Relaxed structures: P4/nmm WO3(001) on I41/a CaZnF4(001)

1 cell of WO3(001) on 1 of CaZnF4(001), with [010] along [100]; the film is strained by −1.2% and −1.2% in the plane and +1.5% along its normal. The learned potential PET-MAD placed the film on the substrate, for up to three pairs of terminations. DFT then relaxed up to 6 Å on each side of the interface, with the rest of the substrate held and the rest of the film rigid, and the same atoms of each slab alone.

The interface (7 Ca, 28 F, 36 O, 12 W and 7 Zn atoms), relaxed in r2SCAN+rVV10:
90
Lattice="5.2394 0 0 0 5.2394 0 0 0 57.6" pbc="T T F"
F 1.107 1.304 7.061
F 4.13 3.938 7.062
Zn 5.238 0.001 7.868
Ca 2.618 2.621 8.07
F 3.884 0.942 8.911
F 1.35 4.298 8.913
F 1.386 1.712 9.821
F 3.85 3.537 9.82
Ca 2.618 0.003 10.725
Zn 5.237 2.623 10.781
F 4.291 1.244 11.732
F 0.95 3.996 11.731
F 1.665 1.271 12.497
F 3.575 3.968 12.497
Ca 0 0 13.496
Zn 2.62 2.62 13.496
F 3.968 1.665 14.494
F 1.271 3.575 14.494
F 1.271 0.955 15.228
F 3.968 4.285 15.228
Zn 2.62 0 16.226
Ca 0 2.62 16.226
F 3.575 1.348 17.224
F 1.665 3.891 17.224
F 0.955 1.348 17.958
F 4.285 3.891 17.958
Zn 0 0 18.956
Ca 2.62 2.62 18.956
F 3.891 0.955 19.954
F 1.348 4.285 19.954
F 1.392 1.666 20.746
F 3.896 3.578 20.67
Zn 5.214 2.606 21.662
Ca 2.634 5.216 21.71
F 4.4 1.148 22.615
F 1.002 3.902 22.645
F 3.647 3.847 23.376
F 1.799 1.12 23.647
Ca 0.034 5.116 24.355
Zn 2.74 2.583 24.535
F 4.127 1.573 25.362
F 1.352 3.552 25.411
O 3.898 4.252 26.189
W 3.742 4.366 27.874
O 2.318 0.318 28.04
O 4.998 0.561 28.176
O 2.619 2.866 28.182
O 0.022 3.172 28.287
W 1.135 1.759 28.587
O 3.742 4.383 30.189
O 1.198 1.678 30.31
W 3.769 4.358 31.926
O 2.337 0.304 32.239
O 4.957 0.541 32.241
O 2.57 2.931 32.244
O 5.189 3.156 32.239
W 1.153 1.732 32.536
O 3.769 4.352 34.18
O 1.148 1.733 34.28
W 3.773 4.354 35.924
O 2.337 0.304 36.219
O 4.957 0.541 36.221
O 2.57 2.931 36.224
O 5.189 3.156 36.22
W 1.153 1.732 36.516
O 3.769 4.352 38.16
O 1.148 1.733 38.26
W 3.773 4.354 39.904
O 2.337 0.304 40.2
O 4.957 0.541 40.201
O 2.57 2.931 40.204
O 5.189 3.156 40.2
W 1.153 1.732 40.497
O 3.769 4.352 42.14
O 1.148 1.733 42.24
W 3.773 4.354 43.884
O 2.337 0.304 44.18
O 4.957 0.541 44.181
O 2.57 2.931 44.184
O 5.189 3.156 44.18
W 1.153 1.732 44.477
O 1.147 1.735 46.22
O 3.769 4.351 46.19
W 3.773 4.355 47.901
O 2.338 0.26 48.339
O 4.912 0.542 48.333
O 2.613 2.929 48.344
O 5.188 3.201 48.34
W 1.155 1.732 48.641
O 1.146 1.734 50.324

The strained slab of P4/nmm WO3(001) alone (36 O and 12 W atoms), relaxed in r2SCAN+rVV10:
48
Lattice="5.2394 0 0 0 5.2394 0 0 0 38.4" pbc="T T F"
O 3.763 4.317 7.141
W 3.769 4.319 8.825
O 2.292 0.276 9.131
O 4.964 0.55 9.126
O 2.565 2.85 9.134
O 5.235 3.119 9.128
W 1.149 1.698 9.573
O 3.768 4.32 11.183
O 1.145 1.698 11.296
W 3.772 4.32 12.921
O 2.336 0.27 13.237
O 4.956 0.507 13.239
O 2.569 2.897 13.241
O 5.188 3.122 13.237
W 1.152 1.698 13.534
O 3.767 4.317 15.177
O 1.147 1.699 15.277
W 3.772 4.32 16.921
O 2.336 0.27 17.217
O 4.956 0.507 17.219
O 2.569 2.897 17.221
O 5.188 3.122 17.217
W 1.152 1.698 17.514
O 3.767 4.317 19.157
O 1.147 1.699 19.257
W 3.772 4.32 20.901
O 2.336 0.27 21.197
O 4.956 0.507 21.199
O 2.569 2.897 21.201
O 5.188 3.122 21.197
W 1.152 1.698 21.494
O 3.767 4.317 23.138
O 1.147 1.699 23.238
W 3.772 4.32 24.881
O 2.336 0.27 25.177
O 4.956 0.507 25.179
O 2.569 2.897 25.182
O 5.188 3.122 25.177
W 1.152 1.698 25.474
O 1.145 1.701 27.217
O 3.767 4.317 27.187
W 3.771 4.32 28.898
O 2.337 0.226 29.337
O 4.911 0.507 29.33
O 2.612 2.895 29.342
O 5.186 3.167 29.337
W 1.153 1.698 29.638
O 1.145 1.7 31.321
